Relaxed crystal structures

MgCd2O3 (Cmc21), relaxed in r2SCAN:
{"group": "Cmc2_1", "cell": {"a": 10.553, "b": 6.084, "c": 5.436}, "sites": [["Mg", "4a", 0, 0.1607, 0], ["Cd", "8b", 0.1628, 0.3278, 0.49], ["O", "4a", 0, 0.1363, 0.3605], ["O", "8b", 0.1533, 0.3206, 0.9009]]}

CaZn2O3 (Cmc21), relaxed in r2SCAN:
{"group": "Cmc2_1", "cell": {"a": 10.316, "b": 5.947, "c": 5.221}, "sites": [["Ca", "4a", 0, 0.1866, 0], ["Zn", "8b", 0.172, 0.3324, 0.5135], ["O", "4a", 0, 0.1916, 0.4461], ["O", "8b", 0.1852, 0.3561, 0.8912]]}

MgHg2O3 (Cmc21), relaxed in r2SCAN:
{"group": "Cmc2_1", "cell": {"a": 10.647, "b": 6.22, "c": 5.583}, "sites": [["Mg", "4a", 0, 0.1606, 0], ["Hg", "8b", 0.1609, 0.3286, 0.4807], ["O", "4a", 0, 0.1237, 0.3494], ["O", "8b", 0.1508, 0.3198, 0.9014]]}

CaCd2O3 (Cmcm), relaxed in r2SCAN:
{"group": "Cmcm", "cell": {"a": 11.661, "b": 6.759, "c": 4.752}, "sites": [["Ca", "4c", 0, 0.1729, 0.25], ["Cd", "8g", 0.1676, 0.6672, 0.25], ["O", "4c", 0, 0.8342, 0.25], ["O", "8g", 0.1689, 0.3378, 0.25]]}

MgCd2O3 (Cmcm), relaxed in r2SCAN:
{"group": "Cmcm", "cell": {"a": 11.164, "b": 6.491, "c": 4.599}, "sites": [["Mg", "4c", 0, 0.1585, 0.25], ["Cd", "8g", 0.164, 0.6677, 0.25], ["O", "4c", 0, 0.8566, 0.25], ["O", "8g", 0.1534, 0.319, 0.25]]}

SrCd2O3 (Cmcm), relaxed in r2SCAN:
{"group": "Cmcm", "cell": {"a": 11.733, "b": 6.942, "c": 4.954}, "sites": [["Sr", "4c", 0, 0.1775, 0.25], ["Cd", "8g", 0.1703, 0.663, 0.25], ["O", "4c", 0, 0.8173, 0.25], ["O", "8g", 0.1777, 0.3478, 0.25]]}
